Relaxed structures: Fddd TiSi2(111) on I4/mmm TiAl3(001)

4 cells of TiSi2(111) on 6 of TiAl3(001), with [2-1-1] along [100]; the film is strained by +0.8% and −3.7% in the plane and +1.1% along its normal. The learned potential PET-MAD placed the film on the substrate, for up to three pairs of terminations. DFT then relaxed up to 6 Å on each side of the interface, with the rest of the substrate held and the rest of the film rigid, and the same atoms of each slab alone.

The interface (54 Al, 64 Si and 50 Ti atoms), relaxed in r2SCAN+rVV10:
168
Lattice="7.6313 0 0 0 11.4469 0 0 0 40.32" pbc="T T F"
Al 1.906 0.002 7.037
Al 5.721 0.002 7.037
Al 0 1.908 7.037
Al 3.816 1.908 7.037
Al 1.906 3.818 7.037
Al 5.721 3.818 7.037
Al 0 5.724 7.037
Al 3.816 5.724 7.037
Al 1.906 7.633 7.037
Al 5.721 7.633 7.037
Al 0 9.539 7.037
Al 3.816 9.539 7.037
Al 1.907 1.907 9.136
Al 5.723 1.907 9.136
Ti 0.001 3.814 9.077
Ti 3.817 3.814 9.077
Al 1.907 5.723 9.136
Al 5.723 5.723 9.136
Ti 0.001 7.63 9.077
Ti 3.817 7.63 9.077
Al 1.907 9.539 9.136
Al 5.723 9.539 9.136
Ti 0.001 11.446 9.077
Ti 3.817 11.446 9.077
Al 1.907 0 11.223
Al 5.723 0 11.223
Al 0 1.907 11.223
Al 3.815 1.907 11.223
Al 1.907 3.816 11.223
Al 5.723 3.816 11.223
Al 0 5.723 11.223
Al 3.815 5.723 11.223
Al 1.907 7.632 11.223
Al 5.723 7.632 11.223
Al 0 9.538 11.223
Al 3.815 9.538 11.223
Al 3.832 0.008 13.317
Al 7.62 0.009 13.309
Ti 1.912 1.923 13.341
Ti 5.723 1.921 13.35
Al 7.627 3.827 13.333
Al 3.82 7.618 13.338
Al 7.628 7.619 13.34
Al 3.824 3.828 13.353
Ti 1.906 5.723 13.37
Ti 5.726 5.726 13.366
Ti 1.908 9.534 13.36
Ti 5.729 9.528 13.358
Al 1.906 0.08 15.34
Al 7.608 1.926 15.45
Al 1.91 3.838 15.446
Al 1.912 7.552 15.441
Al 3.903 9.546 15.404
Al 7.545 9.544 15.423
Al 5.736 0.047 15.476
Al 3.855 1.927 15.471
Al 5.737 3.818 15.479
Al 0.003 5.704 15.533
Al 3.819 5.707 15.531
Al 5.717 7.591 15.476
Al 1.929 9.617 16.978
Al 1.874 1.909 17.34
Al 5.806 1.939 17.641
Ti 0.015 3.78 17.65
Al 5.724 5.666 17.573
Al 5.683 9.579 17.561
Ti 3.759 0.099 17.653
Ti 3.879 3.724 17.68
Al 1.968 5.577 17.716
Ti 0.176 7.637 17.748
Ti 0.082 11.441 17.684
Ti 3.594 7.689 17.782
Si 5.596 7.566 19.124
Si 5.739 0.164 19.329
Si 1.965 3.412 19.346
Si 1.602 9.271 19.289
Si 1.988 0.651 19.56
Si 5.885 3.862 19.61
Si 2.084 6.887 19.903
Ti 7.477 1.94 20.214
Ti 3.668 4.992 20.266
Ti 3.643 10.428 20.349
Si 5.932 9.552 20.531
Ti 7.491 7.714 20.572
Ti 4.319 2.015 20.835
Ti 0.598 4.925 21.047
Ti 0.538 10.615 21.217
Ti 4.339 7.724 21.291
Si 5.877 5.746 21.491
Si 5.931 0.283 21.737
Si 2.038 2.928 21.665
Si 2.047 8.657 21.698
Si 6.627 3.032 22.326
Si 2.819 0.14 22.422
Si 2.842 5.841 22.461
Si 4.366 3.921 22.735
Si 6.62 8.631 22.689
Si 0.586 1.132 22.782
Si 4.383 9.707 22.838
Si 0.603 6.753 22.871
Si 1.289 4.045 23.706
Si 5.13 6.835 23.711
Si 5.066 1.163 23.796
Si 1.3 9.746 23.758
Ti 2.786 2.075 24.053
Ti 6.606 4.89 24.056
Ti 2.824 7.787 24.083
Ti 6.622 10.693 24.089
Ti 7.359 2.132 24.985
Ti 3.544 4.994 24.985
Ti 7.359 7.855 24.985
Ti 3.544 10.717 24.985
Si 1.242 0.183 25.338
Si 5.058 3.044 25.338
Si 1.242 5.906 25.338
Si 5.058 8.768 25.338
Si 5.812 0.224 26.247
Si 1.997 3.086 26.247
Si 5.812 5.947 26.247
Si 1.997 8.809 26.247
Si 3.545 1.209 26.575
Si 7.36 4.071 26.575
Si 3.545 6.932 26.575
Si 7.36 9.794 26.575
Si 0.482 1.247 27.477
Si 4.298 4.109 27.477
Si 0.482 6.971 27.477
Si 4.298 9.832 27.477
Ti 5.812 2.165 27.835
Ti 1.996 5.026 27.835
Ti 5.812 7.888 27.835
Ti 1.996 10.75 27.835
Ti 2.737 2.239 28.713
Ti 6.552 5.101 28.713
Ti 2.737 7.963 28.713
Ti 6.552 10.825 28.713
Si 4.238 0.246 29.058
Si 0.422 3.108 29.058
Si 4.238 5.97 29.058
Si 0.422 8.831 29.058
Si 1.177 0.36 29.997
Si 4.993 3.221 29.997
Si 1.177 6.083 29.997
Si 4.993 8.945 29.997
Si 6.53 1.323 30.333
Si 2.714 4.184 30.333
Si 6.53 7.046 30.333
Si 2.714 9.908 30.333
Si 3.484 1.398 31.032
Si 7.299 4.26 31.032
Si 3.484 7.121 31.032
Si 7.299 9.983 31.032
Ti 1.15 2.29 31.668
Ti 4.965 5.152 31.668
Ti 1.15 8.014 31.668
Ti 4.965 10.876 31.668
Ti 5.652 2.374 32.434
Ti 1.837 5.236 32.434
Ti 5.652 8.098 32.434
Ti 1.837 10.96 32.434
Si 7.212 0.553 32.843
Si 3.396 3.414 32.843
Si 7.212 6.276 32.843
Si 3.396 9.138 32.843
Si 3.532 1.113 33.368
Si 7.348 3.975 33.368
Si 3.532 6.837 33.368
Si 7.348 9.698 33.368

The strained slab of Fddd TiSi2(111) alone (64 Si and 32 Ti atoms), relaxed in r2SCAN+rVV10:
96
Lattice="7.6313 0 0 0 11.4469 0 0 0 28" pbc="T T F"
Si 5.824 0.352 6.96
Si 2.008 3.213 6.961
Si 5.824 6.075 6.961
Si 2.008 8.937 6.96
Si 2.164 0.926 7.57
Si 5.979 3.788 7.57
Si 2.164 6.65 7.57
Si 5.98 9.512 7.57
Ti 7.518 1.947 7.929
Ti 3.703 4.809 7.929
Ti 7.518 7.67 7.929
Ti 3.703 10.532 7.929
Ti 4.391 2.019 8.72
Ti 0.575 4.88 8.72
Ti 4.391 7.742 8.72
Ti 0.575 10.604 8.72
Si 5.916 0.091 9.313
Si 2.1 2.953 9.313
Si 5.916 5.815 9.313
Si 2.1 8.676 9.313
Si 2.827 0.135 10.049
Si 6.643 2.996 10.049
Si 2.827 5.858 10.049
Si 6.643 8.72 10.049
Si 0.582 1.1 10.397
Si 4.398 3.962 10.397
Si 0.582 6.824 10.397
Si 4.398 9.685 10.397
Si 5.117 1.186 11.326
Si 1.301 4.048 11.326
Si 5.117 6.91 11.326
Si 1.301 9.771 11.326
Ti 2.805 2.075 11.664
Ti 6.62 4.936 11.664
Ti 2.805 7.798 11.664
Ti 6.62 10.66 11.664
Ti 7.37 2.153 12.575
Ti 3.555 5.015 12.575
Ti 7.37 7.877 12.575
Ti 3.555 10.738 12.575
Si 1.253 0.204 12.928
Si 5.069 3.066 12.928
Si 1.253 5.927 12.928
Si 5.069 8.789 12.928
Si 5.823 0.245 13.837
Si 2.008 3.107 13.837
Si 5.823 5.969 13.837
Si 2.008 8.831 13.837
Si 3.556 1.23 14.165
Si 7.371 4.092 14.165
Si 3.556 6.954 14.165
Si 7.371 9.816 14.165
Si 0.493 1.269 15.067
Si 4.309 4.131 15.067
Si 0.493 6.992 15.067
Si 4.309 9.854 15.067
Ti 5.823 2.186 15.426
Ti 2.007 5.048 15.426
Ti 5.823 7.91 15.426
Ti 2.007 10.771 15.426
Ti 2.748 2.261 16.303
Ti 6.563 5.123 16.303
Ti 2.748 7.984 16.303
Ti 6.563 10.846 16.303
Si 4.249 0.268 16.648
Si 0.433 3.129 16.648
Si 4.249 5.991 16.648
Si 0.433 8.853 16.648
Si 1.188 0.381 17.587
Si 5.004 3.243 17.587
Si 1.188 6.105 17.587
Si 5.004 8.966 17.587
Si 6.541 1.344 17.923
Si 2.725 4.206 17.923
Si 6.541 7.068 17.923
Si 2.725 9.929 17.923
Si 3.495 1.419 18.622
Si 7.31 4.281 18.622
Si 3.495 7.143 18.622
Si 7.31 10.004 18.622
Ti 1.161 2.312 19.258
Ti 4.976 5.173 19.258
Ti 1.161 8.035 19.258
Ti 4.976 10.897 19.258
Ti 5.663 2.396 20.024
Ti 1.848 5.258 20.024
Ti 5.663 8.119 20.024
Ti 1.848 10.981 20.024
Si 7.223 0.574 20.433
Si 3.407 3.436 20.433
Si 7.223 6.298 20.433
Si 3.407 9.159 20.433
Si 3.543 1.135 20.958
Si 7.359 3.997 20.958
Si 3.543 6.858 20.958
Si 7.359 9.72 20.958

The interface (54 Al, 64 Si and 50 Ti atoms), relaxed in r2SCAN+rVV10:
168
Lattice="7.6313 0 0 0 11.4469 0 0 0 40.32" pbc="T T F"
Al 3.814 3.811 6.941
Al 7.629 3.811 6.941
Al 3.814 7.627 6.941
Al 7.629 7.627 6.941
Al 3.814 11.442 6.941
Al 7.629 11.442 6.941
Ti 1.906 1.902 7.046
Ti 5.721 1.902 7.046
Ti 1.906 5.718 7.046
Ti 5.721 5.718 7.046
Ti 1.906 9.534 7.046
Ti 5.721 9.534 7.046
Al 3.814 1.909 9.091
Al 7.63 1.909 9.091
Al 1.904 3.814 9.091
Al 5.72 3.814 9.091
Al 3.814 5.724 9.091
Al 7.63 5.724 9.091
Al 1.904 7.63 9.091
Al 5.72 7.63 9.091
Al 3.814 9.54 9.091
Al 7.63 9.54 9.091
Al 1.904 11.445 9.091
Al 5.72 11.445 9.091
Al 1.907 1.908 11.229
Al 5.722 1.908 11.229
Al 1.907 5.723 11.229
Al 5.722 5.723 11.229
Al 1.907 9.539 11.229
Al 5.722 9.539 11.229
Ti 0 0 11.293
Ti 3.815 0 11.293
Ti 0 3.816 11.293
Ti 3.815 3.816 11.293
Ti 0 7.631 11.293
Ti 3.815 7.631 11.293
Al 0.004 1.909 13.406
Al 3.821 1.908 13.388
Al 1.904 3.817 13.396
Al 5.739 3.827 13.4
Al 0.011 5.722 13.393
Al 3.813 5.734 13.388
Al 1.916 7.635 13.398
Al 5.726 7.626 13.403
Al 0.005 9.544 13.401
Al 3.826 9.533 13.397
Al 1.912 11.444 13.411
Al 5.735 11.445 13.396
Al 3.84 0 15.429
Al 3.834 3.836 15.396
Al 0.016 7.632 15.423
Ti 5.756 1.933 15.518
Al 0.013 3.839 15.489
Ti 1.914 5.731 15.532
Al 3.832 7.618 15.466
Al 0.011 11.438 15.478
Ti 1.914 1.909 15.577
Ti 5.739 5.739 15.607
Ti 1.93 9.531 15.579
Ti 5.732 9.515 15.555
Al 3.897 2.009 17.39
Al 7.607 1.919 17.525
Al 3.755 5.658 17.537
Al 7.619 9.442 17.534
Al 5.671 0.015 17.557
Al 1.913 3.797 17.608
Al 0.089 5.774 17.558
Al 1.939 7.653 17.614
Al 3.879 9.49 17.552
Al 5.726 3.895 17.673
Al 5.737 7.564 17.665
Al 2.023 11.436 17.677
Si 7.6 11.319 19.109
Si 3.811 7.43 19.312
Si 0.06 4.034 19.35
Si 3.956 1.232 19.653
Si 0.312 7.73 19.751
Si 4.157 4.761 20.043
Si 4.045 10.333 19.976
Ti 1.839 5.758 20.246
Si 0.338 1.894 20.412
Ti 5.687 2.919 20.515
Ti 5.705 8.577 20.453
Ti 1.926 0.014 20.627
Ti 6.455 5.776 21.214
Ti 6.334 0.075 21.306
Ti 2.602 2.895 21.303
Ti 2.613 8.632 21.296
Si 0.27 9.552 21.609
Si 4.155 6.672 21.712
Si 0.364 3.926 21.838
Si 4.084 1.002 21.971
Si 1.071 6.746 22.501
Si 4.865 3.903 22.62
Si 4.871 9.586 22.595
Si 1.038 0.984 22.719
Si 2.604 4.854 22.931
Si 6.443 7.705 22.906
Si 6.444 2.019 22.96
Si 2.632 10.527 22.978
Si 3.338 7.772 23.831
Si 7.161 10.613 23.816
Si 3.341 2.081 23.925
Si 7.156 4.942 23.869
Ti 4.859 0.091 24.227
Ti 1.031 2.98 24.235
Ti 4.843 5.833 24.21
Ti 1.029 8.666 24.179
Ti 1.773 0.17 25.113
Ti 5.588 3.031 25.113
Ti 1.773 5.893 25.113
Ti 5.588 8.755 25.113
Si 7.103 1.082 25.466
Si 3.287 3.944 25.466
Si 7.103 6.806 25.466
Si 3.287 9.667 25.466
Si 4.042 1.124 26.375
Si 0.226 3.985 26.375
Si 4.042 6.847 26.375
Si 0.226 9.709 26.375
Si 1.774 2.109 26.703
Si 5.589 4.97 26.703
Si 1.774 7.832 26.703
Si 5.589 10.694 26.703
Si 6.343 2.147 27.605
Si 2.527 5.009 27.605
Si 6.343 7.87 27.605
Si 2.527 10.732 27.605
Ti 0.225 0.203 27.963
Ti 4.041 3.064 27.963
Ti 0.225 5.926 27.963
Ti 4.041 8.788 27.963
Ti 4.781 0.277 28.841
Ti 0.966 3.139 28.841
Ti 4.781 6.001 28.841
Ti 0.966 8.863 28.841
Si 2.467 1.146 29.186
Si 6.282 4.008 29.186
Si 2.467 6.869 29.186
Si 6.282 9.731 29.186
Si 7.037 1.259 30.125
Si 3.222 4.121 30.125
Si 7.037 6.983 30.125
Si 3.222 9.845 30.125
Si 4.759 2.222 30.461
Si 0.943 5.084 30.461
Si 4.759 7.946 30.461
Si 0.943 10.807 30.461
Si 1.713 2.297 31.16
Si 5.528 5.159 31.16
Si 1.713 8.021 31.16
Si 5.528 10.883 31.16
Ti 3.194 0.328 31.796
Ti 7.01 3.19 31.796
Ti 3.194 6.052 31.796
Ti 7.01 8.913 31.796
Ti 0.066 0.412 32.562
Ti 3.882 3.274 32.562
Ti 0.066 6.136 32.562
Ti 3.882 8.998 32.562
Si 5.441 1.453 32.971
Si 1.625 4.314 32.971
Si 5.441 7.176 32.971
Si 1.625 10.038 32.971
Si 1.761 2.013 33.496
Si 5.577 4.875 33.496
Si 1.761 7.736 33.496
Si 5.577 10.598 33.496
